Relaxed point defects in SbNaO2 (C2/c)

Each is one defect in a periodic cell, named by the atoms that it adds and removes. Nearby atoms may have rearranged, and its site needn't be the most stable one. Unless it was free, the lattice is the bulk crystal's, which may come from another functional.

O in place of one Sb atom (Na32O65Sb31, charge -2, atomic moments summing to 0.8 μB), loosely relaxed in r2SCAN+rVV10:
128
Lattice="10.9834 0 -0.016 3.6948 0 11.5998 1.8474 -16.1751 5.7999" pbc="T T T"
Na 7.901 -2.617 1.37
Na 10.661 -1.121 1.36
Na 5.222 -0.588 1.435
Na 2.561 -2.726 1.452
O 11.784 -6.074 2.559
O 6.273 -6.048 2.574
O 8.999 -5.431 2.593
O 3.493 -5.299 2.577
O 6.451 -2.075 3.087
O 9.229 -1.685 3.088
O 1.039 -2.561 3.18
O 3.626 -1.363 3.26
Sb 2.122 -11.396 4.322
Sb 7.6 -11.368 4.338
Na 4.765 -6.46 4.264
Na 10.307 -6.492 4.286
Na 7.536 -4.983 4.289
Na 2.01 -4.839 4.257
Sb 4.823 -2.595 4.32
Sb 7.553 -0.88 4.252
Sb 4.849 -9.656 4.373
Sb 10.365 -9.686 4.373
Sb 10.085 -2.884 4.385
Sb 1.891 -1.327 4.388
O 11.347 -10.956 5.531
O 5.822 -10.95 5.513
O 3.12 -10.167 5.526
O 8.622 -10.181 5.55
O 8.452 -2.227 5.485
O 11.241 -1.696 5.519
O 5.778 -1.381 5.516
O 3.041 -2.208 5.66
O 3.318 -13.545 5.827
O 6.436 -14.842 5.993
O 8.809 -6.098 6
O 3.308 -5.992 5.968
O 6.1 -5.448 5.955
O 11.575 -5.357 5.967
O 9.226 -13.798 6.311
Sb 4.411 -4.819 7.134
Sb 3.669 -14.853 7.203
Sb 7.342 -13.623 7.174
Na 4.237 -11.681 7.184
Na 7.078 -9.925 7.202
Na 12.602 -9.884 7.217
Sb 7.102 -6.609 7.222
Sb 12.609 -6.5 7.21
Sb 9.824 -4.849 7.171
Na 9.931 -0.797 7.196
Na 4.354 -0.694 7.212
Na 9.942 -11.599 7.308
Na 12.67 -2.842 7.345
Na 7.131 -2.494 7.275
Sb 10.57 -14.906 7.462
O 12.689 -15.066 7.723
O 4.658 -13.633 8.347
O 13.583 -5.173 8.32
O 5.388 -6.013 8.388
O 10.907 -5.96 8.411
O 8.101 -5.336 8.379
O 7.751 -14.872 8.596
O 10.755 -13.338 8.588
O 2.859 -10.851 8.939
O 8.388 -10.796 8.914
O 5.59 -10.121 8.907
O 11.094 -10.08 8.929
O 11.212 -2.339 8.975
O 3.075 -1.433 8.988
O 8.502 -1.306 9.005
O 5.841 -2.41 9.106
Na 5.851 -15.121 9.74
Na 12.381 -14.625 10.002
Na 6.659 -4.688 10.048
O 3.507 -15.662 10.137
Na 9.098 -13.549 10.052
Sb 6.66 -11.294 10.086
Sb 12.082 -11.308 10.143
Sb 3.864 -9.62 10.11
Sb 9.381 -9.546 10.085
Na 3.887 -6.354 10.063
Na 9.422 -6.32 10.097
Na 12.148 -4.587 10.103
Sb 3.975 -2.799 10.117
Sb 12.292 -0.972 10.126
Sb 9.467 -2.57 10.164
Na 3.975 -13.018 10.33
Sb 6.622 -0.971 10.269
O 13.102 -2.395 11.223
O 4.863 -10.868 11.296
O 10.378 -10.691 11.345
O 7.651 -10.06 11.294
O 13.177 -10.08 11.325
O 10.502 -1.257 11.268
O 7.738 -2.1 11.435
O 4.926 -1.659 11.413
O 13.386 -6.026 11.748
O 7.916 -5.934 11.763
O 5.2 -5.299 11.781
O 10.71 -5.244 11.805
O 10.91 -14.782 11.918
O 5.376 -14.551 11.883
O 13.582 -13.565 12.012
O 8.222 -13.56 12.107
Sb 14.535 -15.022 12.943
Sb 11.678 -6.563 12.925
Sb 8.997 -15.119 13.024
Na 8.95 -11.365 12.97
Na 14.439 -11.412 13.026
Na 6.184 -9.82 13.024
Na 11.719 -9.81 13.048
Sb 6.219 -6.527 12.952
Sb 14.42 -4.864 12.987
Sb 8.958 -4.795 13.01
Sb 11.711 -13.435 13.124
Sb 6.304 -13.345 13.135
O 7.187 -14.781 14.176
O 12.765 -14.7 14.223
O 15.478 -13.848 14.229
O 10.028 -14.086 14.329
O 13.04 -10.86 14.744
O 7.549 -10.779 14.701
O 4.742 -10.146 14.754
O 10.264 -10.146 14.756
Na 11.354 -15.395 15.862
Na 13.985 -13.509 15.944
Na 5.775 -14.864 16.009
Na 8.797 -13.542 16.125
O 14.876 -15.634 17.009

Na in place of one O atom (Na33O63Sb32, charge +1), loosely relaxed in r2SCAN+rVV10:
128
Lattice="10.9834 0 -0.016 3.6948 0 11.5998 1.8474 -16.1751 5.7999" pbc="T T T"
Na 2.524 -2.755 1.436
Na 8.016 -2.704 1.425
Na 10.768 -0.962 1.437
Na 5.265 -0.944 1.447
O 11.789 -6.225 2.583
O 6.297 -6.042 2.64
O 9.018 -5.415 2.641
O 3.533 -5.274 2.58
O 6.596 -2.307 3.149
O 3.84 -1.484 3.144
O 9.344 -1.503 3.132
O 1.105 -2.353 3.162
Sb 7.507 -11.374 4.298
Sb 1.974 -11.275 4.273
Sb 4.772 -9.659 4.329
Na 4.827 -6.372 4.342
Na 2.111 -4.729 4.342
Na 7.581 -4.745 4.344
Sb 10.298 -2.767 4.316
Sb 4.814 -2.739 4.324
Sb 2.053 -1.054 4.323
Sb 7.565 -1.037 4.321
Sb 10.175 -9.584 4.362
Na 10.334 -6.316 4.399
O 5.762 -10.937 5.488
O 11.227 -10.81 5.48
O 3.051 -10.162 5.51
O 8.525 -10.159 5.51
O 3.017 -2.324 5.496
O 8.508 -2.333 5.484
O 5.763 -1.453 5.49
O 11.25 -1.488 5.484
O 6.115 -14.693 6.03
O 3.338 -6.006 6.021
O 8.831 -6.014 6.037
O 6.136 -5.314 6.032
O 11.632 -5.259 6.039
O 11.633 -14.685 6.081
O 8.888 -13.883 6.078
O 3.392 -13.767 6.114
Na 4.295 -11.572 7.121
Sb 9.842 -15.187 7.228
Sb 4.323 -15.133 7.202
Sb 7.096 -13.482 7.25
Na 9.834 -11.496 7.224
Na 7.078 -9.835 7.213
Na 12.544 -9.816 7.206
Sb 7.122 -6.547 7.233
Sb 12.615 -6.518 7.214
Sb 4.391 -4.822 7.218
Sb 9.853 -4.812 7.246
Na 7.106 -2.754 7.221
Na 12.598 -2.806 7.216
Na 4.341 -1.017 7.218
Na 9.853 -1.024 7.223
Sb 12.533 -13.409 7.314
O 8.016 -14.831 8.36
O 13.528 -14.734 8.399
O 5.309 -13.926 8.419
O 10.767 -13.927 8.44
O 5.42 -6.01 8.434
O 10.913 -6.002 8.431
O 8.117 -5.32 8.435
O 13.606 -5.286 8.409
O 2.961 -10.85 8.82
O 8.363 -10.97 8.945
O 11.075 -10.251 8.911
O 5.648 -10.1 8.918
O 11.184 -2.297 8.942
O 2.959 -1.532 8.95
O 5.706 -2.342 8.97
O 8.434 -1.462 8.955
Sb 3.941 -9.578 9.95
Na 6.666 -15.237 10.14
Na 12.109 -15.194 10.13
Na 3.864 -13.54 10.114
Sb 6.608 -11.353 10.138
Sb 9.402 -9.742 10.116
Na 9.45 -6.435 10.097
Na 3.926 -6.319 10.088
Na 6.677 -4.72 10.113
Na 12.131 -4.719 10.096
Sb 3.92 -2.782 10.141
Sb 9.406 -2.716 10.135
Sb 12.179 -1.053 10.114
Sb 6.638 -1.043 10.136
Na 9.5 -13.255 10.205
Sb 12.28 -11.226 10.211
O 10.288 -11.019 11.314
O 4.793 -10.716 11.337
O 7.656 -10.193 11.332
O 13.096 -2.375 11.273
O 7.617 -2.308 11.306
O 4.858 -1.499 11.316
O 10.366 -1.434 11.293
O 8.004 -6.017 11.799
O 5.269 -5.374 11.84
O 10.801 -5.379 11.846
O 5.261 -14.793 11.894
O 10.739 -14.726 11.88
O 13.503 -13.904 11.879
O 7.993 -13.847 11.863
O 13.547 -6.351 11.952
Sb 8.945 -15.127 13.043
Sb 6.192 -13.452 13.006
Sb 11.709 -13.451 13.037
Na 8.886 -11.534 13.042
Na 6.268 -9.863 13.018
Na 11.514 -9.93 12.987
Sb 6.36 -6.563 12.975
Sb 14.47 -4.956 13.032
Sb 9.035 -4.814 13.005
Sb 14.435 -15.185 13.059
Na 14.501 -11.638 13.102
Sb 11.666 -6.633 13.094
Na 14.657 -8.196 13.229
O 12.65 -14.725 14.226
O 7.168 -14.643 14.237
O 15.377 -13.855 14.186
O 9.903 -13.84 14.202
O 7.455 -10.856 14.718
O 12.954 -10.766 14.664
O 10.14 -10.204 14.702
O 15.643 -9.993 14.666
Na 11.23 -15.219 15.931
Na 8.494 -13.394 15.948
Na 5.768 -15.1 15.974
Na 14.001 -13.502 15.968

Na in place of one O atom (Na33O63Sb32, charge +3), loosely relaxed in r2SCAN+rVV10:
128
Lattice="10.9834 0 -0.016 3.6948 0 11.5998 1.8474 -16.1751 5.7999" pbc="T T T"
Na 2.562 -2.876 1.426
Na 8.048 -2.716 1.416
Na 5.283 -1.021 1.444
Na 10.808 -1.099 1.45
O 0.892 -6.194 2.645
O 6.355 -6.066 2.626
O 3.615 -5.23 2.599
O 9.081 -5.493 2.684
O 1.131 -2.425 3.172
O 6.631 -2.322 3.152
O 3.874 -1.499 3.159
O 9.378 -1.489 3.159
Sb 7.478 -11.397 4.32
Sb 1.944 -11.326 4.333
Na 4.87 -6.39 4.339
Na 2.138 -4.759 4.339
Sb 4.846 -2.758 4.343
Sb 10.299 -2.791 4.335
Sb 2.07 -1.111 4.311
Sb 7.581 -1.048 4.321
Sb 4.727 -9.695 4.379
Sb 10.16 -9.607 4.43
Na 10.396 -6.366 4.432
Na 7.629 -4.835 4.354
O 5.736 -10.969 5.533
O 11.179 -10.895 5.517
O 3.048 -2.335 5.51
O 8.524 -2.309 5.511
O 11.271 -1.502 5.477
O 5.781 -1.427 5.476
O 3.031 -10.252 5.607
O 8.48 -10.193 5.553
O 6.098 -14.711 5.984
O 11.614 -14.595 5.977
O 8.862 -13.89 6.035
O 3.386 -6.012 6.039
O 6.187 -5.382 6.032
O 11.672 -5.256 6.046
O 3.383 -13.821 6.081
O 8.885 -6.063 6.078
Na 9.685 -11.673 7.073
Na 4.277 -11.641 7.143
Sb 4.334 -15.196 7.161
Sb 9.866 -15.176 7.155
Sb 7.073 -13.522 7.207
Sb 12.598 -13.455 7.234
Na 6.971 -9.823 7.205
Na 12.435 -9.697 7.163
Sb 12.671 -6.47 7.244
Sb 4.466 -4.814 7.196
Sb 9.893 -4.806 7.238
Na 12.639 -2.858 7.226
Na 4.356 -1.058 7.206
Na 9.868 -1.108 7.223
Sb 7.18 -6.547 7.285
Na 7.14 -2.773 7.25
O 8.013 -14.858 8.329
O 13.493 -14.817 8.344
O 10.766 -13.847 8.347
O 5.276 -13.927 8.369
O 8.154 -5.271 8.444
O 13.644 -5.187 8.392
O 5.461 -5.99 8.457
O 10.959 -5.961 8.453
O 10.82 -10.409 8.666
O 8.268 -11.068 8.934
O 5.734 -2.321 8.974
O 11.225 -2.305 8.957
O 2.999 -1.451 8.973
O 8.472 -1.415 8.978
O 5.492 -10.274 9.063
O 13.514 -10.409 9.421
Sb 11.897 -11.491 9.88
Sb 9.309 -9.666 9.971
Sb 4.042 -9.248 10.002
Na 6.618 -15.456 10.096
Na 12.136 -15.417 10.117
Na 3.881 -13.849 10.102
Na 9.326 -13.826 10.051
Sb 6.71 -11.488 10.124
Na 9.504 -6.294 10.117
Na 3.961 -6.084 10.125
Na 6.73 -4.662 10.13
Na 12.136 -4.595 10.059
Sb 3.944 -2.741 10.141
Sb 6.663 -1.02 10.137
Sb 12.194 -1.026 10.108
Sb 9.425 -2.694 10.151
O 10.563 -10.647 11.218
O 7.741 -10.293 11.318
O 7.645 -2.275 11.314
O 13.132 -2.314 11.283
O 4.896 -1.475 11.32
O 10.399 -1.415 11.301
O 4.357 -9.948 11.744
O 5.231 -14.807 11.849
O 10.692 -14.693 11.796
O 13.441 -13.953 11.779
O 7.937 -13.818 11.798
O 8.072 -5.974 11.81
O 5.343 -5.264 11.9
O 10.9 -5.33 11.86
O 13.647 -6.401 11.994
Sb 6.125 -13.427 12.938
Sb 11.689 -13.426 12.935
Sb 14.388 -15.179 13.026
Sb 8.904 -15.071 13.022
Sb 6.424 -6.499 12.993
Sb 9.115 -4.789 13.027
Na 8.937 -11.557 13.077
Na 6.294 -9.822 13.061
Na 11.516 -9.79 13.131
Sb 11.732 -6.637 13.073
Sb 14.506 -4.966 13.087
Na 14.532 -11.531 13.239
Na 14.796 -8.232 13.27
O 15.326 -13.794 14.096
O 9.869 -13.72 14.099
O 12.608 -14.661 14.167
O 7.136 -14.557 14.19
O 12.926 -10.758 14.703
O 10.093 -10.226 14.738
O 7.426 -10.907 14.768
O 15.653 -10.003 14.773
Na 11.228 -15.261 15.882
Na 5.747 -15.18 15.888
Na 13.953 -13.483 15.89
Na 8.446 -13.367 15.895

Na in place of one O atom (Na33O63Sb32, charge +2, atomic moments summing to 0.5 μB), loosely relaxed in r2SCAN+rVV10:
128
Lattice="10.9834 0 -0.016 3.6948 0 11.5998 1.8474 -16.1751 5.7999" pbc="T T T"
Na 2.525 -2.795 1.436
Na 8.022 -2.67 1.429
Na 5.254 -0.974 1.434
Na 10.768 -1.008 1.429
O 3.576 -5.244 2.601
O 0.849 -6.16 2.664
O 6.314 -6.063 2.65
O 9.03 -5.462 2.684
O 3.848 -1.485 3.149
O 9.352 -1.473 3.147
O 1.104 -2.367 3.162
O 6.6 -2.298 3.15
Sb 7.496 -11.406 4.283
Sb 1.971 -11.294 4.256
Sb 4.764 -9.68 4.319
Sb 10.165 -9.606 4.349
Sb 10.291 -2.762 4.319
Sb 4.819 -2.74 4.333
Sb 2.056 -1.067 4.316
Sb 7.559 -1.031 4.328
Na 4.829 -6.372 4.356
Na 10.348 -6.316 4.443
Na 7.589 -4.756 4.369
Na 2.111 -4.736 4.352
O 5.754 -10.96 5.484
O 11.222 -10.833 5.464
O 3.047 -10.194 5.507
O 8.525 -10.194 5.491
O 3.022 -2.324 5.498
O 8.503 -2.321 5.493
O 11.249 -1.483 5.48
O 5.76 -1.439 5.49
O 6.126 -14.714 6.039
O 3.335 -6.009 6.044
O 11.627 -14.683 6.059
O 8.889 -13.858 6.085
O 3.391 -13.808 6.097
O 8.835 -6.02 6.065
O 6.138 -5.326 6.055
O 11.631 -5.225 6.069
Na 4.245 -11.576 7.112
Na 7.09 -9.832 7.15
Na 12.52 -9.762 7.147
Sb 4.332 -15.156 7.207
Sb 9.84 -15.159 7.24
Sb 7.081 -13.464 7.234
Na 9.81 -11.577 7.166
Sb 12.606 -6.492 7.238
Sb 4.397 -4.828 7.235
Na 7.103 -2.762 7.23
Na 12.597 -2.821 7.208
Na 9.849 -1.055 7.227
Na 4.343 -1.046 7.224
Sb 12.567 -13.438 7.271
Sb 7.127 -6.551 7.259
Sb 9.841 -4.802 7.268
O 8.037 -14.747 8.399
O 13.529 -14.743 8.401
O 5.296 -13.905 8.402
O 10.797 -13.879 8.418
O 13.6 -5.267 8.433
O 5.409 -6.034 8.456
O 10.907 -5.984 8.456
O 8.11 -5.318 8.459
O 11.04 -10.278 8.846
O 2.931 -10.647 8.886
O 5.714 -10.071 8.883
O 8.349 -11.038 8.95
O 5.711 -2.34 8.98
O 11.194 -2.3 8.951
O 2.966 -1.508 8.959
O 8.439 -1.453 8.965
Sb 4.123 -9.437 9.865
Na 6.659 -15.315 10.13
Na 12.113 -15.3 10.123
Na 3.893 -13.654 10.136
Na 9.411 -13.443 10.133
Sb 6.625 -11.392 10.126
Sb 12.214 -11.215 10.128
Sb 9.35 -9.737 10.079
Na 9.454 -6.4 10.12
Na 3.919 -6.21 10.141
Na 6.685 -4.695 10.126
Na 12.092 -4.64 10.076
Sb 3.92 -2.769 10.145
Sb 9.405 -2.708 10.147
Sb 6.641 -1.036 10.139
Sb 12.18 -1.035 10.107
O 10.338 -10.947 11.28
O 4.739 -10.59 11.321
O 7.664 -10.229 11.32
O 7.622 -2.294 11.316
O 13.099 -2.342 11.28
O 4.865 -1.488 11.317
O 10.366 -1.408 11.287
O 10.716 -14.704 11.844
O 8.02 -5.998 11.816
O 5.24 -14.786 11.863
O 13.476 -13.887 11.858
O 7.97 -13.837 11.852
O 10.846 -5.397 11.862
O 5.29 -5.296 11.89
O 13.613 -6.424 12.033
Sb 14.408 -15.184 13.034
Sb 8.927 -15.128 13.026
Sb 6.167 -13.456 12.99
Sb 11.685 -13.451 13.025
Na 8.898 -11.582 13.03
Na 6.276 -9.851 13.015
Na 11.493 -9.909 13.029
Sb 6.377 -6.511 12.998
Sb 9.076 -4.811 13.021
Na 14.523 -11.654 13.122
Sb 11.684 -6.663 13.118
Sb 14.463 -4.951 13.08
Na 14.723 -8.146 13.334
O 7.144 -14.65 14.212
O 12.629 -14.725 14.204
O 15.356 -13.856 14.158
O 9.882 -13.836 14.18
O 12.947 -10.78 14.638
O 7.444 -10.87 14.701
O 10.119 -10.24 14.692
O 15.642 -10.003 14.657
Na 11.231 -15.26 15.929
Na 13.986 -13.541 15.944
Na 8.476 -13.434 15.93
Na 5.759 -15.166 15.952

Na in place of one Sb atom (Na33O64Sb31, charge -2), loosely relaxed in r2SCAN+rVV10:
128
Lattice="10.9834 0 -0.016 3.6948 0 11.5998 1.8474 -16.1751 5.7999" pbc="T T T"
Na 8.003 -2.481 1.402
Na 5.267 -0.658 1.446
Na 10.758 -0.72 1.433
Na 2.53 -2.488 1.483
O 6.308 -5.976 2.645
O 11.808 -6.009 2.642
O 3.52 -5.281 2.644
O 9.022 -5.336 2.645
O 6.594 -2.212 3.142
O 1.122 -2.272 3.229
O 9.363 -1.45 3.169
O 3.85 -1.33 3.206
Sb 2.161 -11.416 4.319
Sb 7.592 -11.357 4.315
Na 10.325 -6.379 4.34
Na 4.82 -6.337 4.337
Na 7.568 -4.686 4.344
Sb 10.305 -2.753 4.313
Sb 4.797 -2.672 4.306
Sb 7.581 -0.99 4.336
Sb 10.383 -9.736 4.43
Sb 4.851 -9.632 4.373
Na 2.083 -4.644 4.354
Sb 2.018 -0.985 4.444
O 11.36 -11.078 5.544
O 5.831 -10.911 5.514
O 3.02 -2.383 5.495
O 8.488 -2.353 5.473
O 5.764 -1.454 5.528
O 3.126 -10.195 5.554
O 8.647 -10.245 5.582
O 11.245 -1.559 5.576
O 11.479 -15.051 5.941
O 6.267 -14.725 6.014
O 3.331 -6.012 6.043
O 8.825 -6.031 6.037
O 6.128 -5.317 6.048
O 11.616 -5.297 6.04
O 8.927 -13.843 6.11
O 3.502 -13.678 6.093
Sb 4.243 -15.095 7.223
Sb 7.111 -13.468 7.242
Na 12.602 -13.524 7.234
Na 4.355 -11.686 7.192
Na 7.107 -9.941 7.242
Na 12.6 -9.867 7.23
Sb 7.115 -6.554 7.244
Sb 12.604 -6.529 7.234
Sb 4.378 -4.828 7.248
Sb 9.851 -4.824 7.238
Na 12.607 -2.801 7.232
Na 7.113 -2.725 7.244
Na 9.849 -0.972 7.229
Sb 9.979 -15.095 7.259
Na 9.864 -11.687 7.289
Na 4.378 -0.967 7.256
O 5.296 -13.848 8.374
O 10.719 -13.681 8.393
O 5.406 -6.032 8.45
O 10.897 -6.009 8.442
O 8.102 -5.316 8.437
O 13.595 -5.298 8.427
O 2.742 -15.055 8.541
O 7.958 -14.723 8.47
O 2.856 -11.083 8.934
O 5.568 -10.254 8.896
O 11.088 -10.202 8.921
O 2.983 -1.563 8.906
O 8.384 -10.916 8.968
O 5.74 -2.355 9.016
O 11.206 -2.379 8.985
O 8.463 -1.451 8.962
Na 12.061 -14.977 9.98
Na 3.833 -13.505 10.045
Sb 3.832 -9.735 10.041
Sb 12.212 -0.986 10.039
Na 6.53 -15.231 10.083
Na 9.257 -13.488 10.062
Sb 9.363 -9.627 10.098
Na 3.903 -6.382 10.138
Na 9.412 -6.336 10.148
Na 6.661 -4.689 10.145
Na 12.143 -4.647 10.129
Sb 6.622 -11.363 10.168
Sb 12.051 -11.423 10.158
Sb 3.922 -2.755 10.171
Sb 9.43 -2.672 10.179
Sb 6.645 -0.991 10.153
O 4.875 -10.808 11.338
O 13.153 -10.21 11.291
O 7.653 -10.102 11.32
O 13.104 -2.275 11.254
O 7.635 -2.213 11.345
O 4.864 -1.455 11.318
O 10.378 -1.328 11.277
O 10.36 -10.784 11.356
O 7.923 -5.978 11.842
O 13.407 -6.013 11.827
O 5.208 -5.339 11.838
O 10.713 -5.285 11.84
O 5.261 -14.69 11.882
O 10.764 -14.728 11.869
O 8.009 -13.848 11.896
O 13.505 -13.811 11.874
Sb 8.961 -15.141 13.044
Sb 14.451 -15.106 13.034
Sb 11.696 -13.427 13.031
Na 14.448 -11.465 13.027
Na 8.958 -11.408 13.038
Na 6.185 -9.77 13.044
Na 11.727 -9.773 13.032
Sb 11.697 -6.521 13.032
Sb 8.965 -4.777 13.041
Sb 14.455 -4.825 13.033
Sb 6.224 -13.428 13.053
Sb 6.229 -6.519 13.055
O 7.162 -14.72 14.22
O 12.665 -14.68 14.205
O 9.915 -13.852 14.193
O 15.406 -13.823 14.2
O 7.549 -10.788 14.718
O 13.035 -10.813 14.738
O 4.754 -10.21 14.778
O 10.257 -10.103 14.753
Na 11.393 -15.229 15.997
Na 8.66 -13.489 16.025
Na 14.081 -13.503 16.031
Na 5.856 -14.968 16.101

Na in place of one Sb atom (Na33O64Sb31, charge -1, atomic moments summing to 0.8 μB), loosely relaxed in r2SCAN+rVV10:
128
Lattice="10.9834 0 -0.016 3.6948 0 11.5998 1.8474 -16.1751 5.7999" pbc="T T T"
Na 8.01 -2.545 1.411
Na 5.263 -0.751 1.44
Na 10.76 -0.743 1.436
Na 2.522 -2.549 1.476
O 6.308 -5.974 2.647
O 11.809 -6.003 2.646
O 3.518 -5.27 2.642
O 9.02 -5.327 2.641
O 6.579 -2.164 3.121
O 1.105 -2.234 3.203
O 9.344 -1.387 3.168
O 3.835 -1.309 3.202
Sb 2.165 -11.435 4.321
Sb 7.603 -11.373 4.304
Na 10.326 -6.379 4.341
Na 4.821 -6.339 4.338
Na 7.575 -4.71 4.348
Sb 4.794 -2.664 4.288
Sb 10.291 -2.727 4.284
Sb 10.391 -9.744 4.437
Sb 4.86 -9.644 4.382
Na 2.083 -4.66 4.356
Sb 7.56 -0.979 4.358
Sb 2.013 -0.991 4.452
O 11.363 -11.104 5.545
O 5.842 -10.937 5.516
O 3.016 -2.385 5.487
O 8.478 -2.347 5.463
O 5.752 -1.45 5.523
O 8.653 -10.272 5.586
O 3.133 -10.22 5.562
O 11.242 -1.57 5.571
O 11.467 -15.028 5.982
O 6.225 -14.729 6.035
O 3.334 -6 6.043
O 8.828 -6.026 6.038
O 6.13 -5.306 6.049
O 11.616 -5.278 6.042
O 8.897 -13.829 6.104
O 3.5 -13.68 6.071
Sb 4.253 -15.051 7.219
Sb 7.108 -13.469 7.24
Na 12.607 -13.458 7.238
Na 4.351 -11.636 7.185
Na 7.107 -9.906 7.239
Na 12.601 -9.85 7.228
Sb 7.116 -6.546 7.244
Sb 12.606 -6.513 7.236
Sb 4.38 -4.815 7.247
Sb 9.849 -4.814 7.236
Na 7.113 -2.756 7.245
Na 12.604 -2.843 7.237
Na 9.854 -1.001 7.23
Sb 9.966 -15.035 7.264
Na 9.869 -11.631 7.288
Na 4.371 -0.995 7.26
O 8.005 -14.734 8.439
O 5.328 -13.84 8.379
O 10.723 -13.675 8.417
O 5.404 -6.024 8.448
O 10.897 -5.995 8.443
O 8.1 -5.303 8.436
O 13.597 -5.277 8.426
O 2.754 -15.029 8.508
O 2.853 -11.107 8.929
O 5.563 -10.278 8.887
O 11.083 -10.22 8.91
O 2.984 -1.572 8.916
O 8.375 -10.94 8.962
O 5.748 -2.352 9.028
O 11.207 -2.381 9
O 8.473 -1.448 8.97
Na 12.085 -15.004 9.998
Sb 3.827 -9.746 10.032
Sb 12.215 -0.991 10.032
Na 6.571 -15.262 10.11
Na 3.861 -13.487 10.084
Na 9.283 -13.439 10.103
Sb 9.356 -9.642 10.091
Na 3.905 -6.382 10.137
Na 9.413 -6.337 10.145
Na 6.655 -4.709 10.142
Na 12.147 -4.663 10.133
Sb 6.662 -0.979 10.133
Sb 6.613 -11.373 10.176
Sb 12.05 -11.432 10.154
Sb 3.934 -2.734 10.201
Sb 9.432 -2.662 10.204
O 4.871 -10.818 11.334
O 10.354 -10.805 11.344
O 13.15 -10.222 11.284
O 7.651 -10.116 11.32
O 13.118 -2.237 11.282
O 4.878 -1.397 11.319
O 10.394 -1.304 11.284
O 7.646 -2.167 11.367
O 7.925 -5.977 11.84
O 13.409 -6.01 11.826
O 5.211 -5.332 11.842
O 10.714 -5.276 11.842
O 5.254 -14.688 11.872
O 10.764 -14.735 11.868
O 8.005 -13.871 11.887
O 13.497 -13.83 11.872
Sb 8.96 -15.158 13.042
Sb 14.45 -15.122 13.033
Sb 6.225 -13.437 13.05
Sb 11.693 -13.433 13.032
Na 14.448 -11.464 13.026
Na 8.957 -11.402 13.038
Na 11.725 -9.774 13.028
Sb 11.698 -6.516 13.031
Sb 8.965 -4.778 13.041
Sb 14.455 -4.823 13.033
Na 6.188 -9.772 13.051
Sb 6.23 -6.514 13.058
O 7.161 -14.731 14.217
O 12.668 -14.679 14.213
O 9.917 -13.875 14.198
O 15.411 -13.842 14.2
O 7.557 -10.81 14.732
O 13.042 -10.824 14.742
O 4.76 -10.228 14.787
O 10.26 -10.119 14.755
Na 11.348 -15.257 15.967
Na 14.05 -13.486 15.993
Na 8.628 -13.445 15.979
Na 5.833 -14.999 16.084
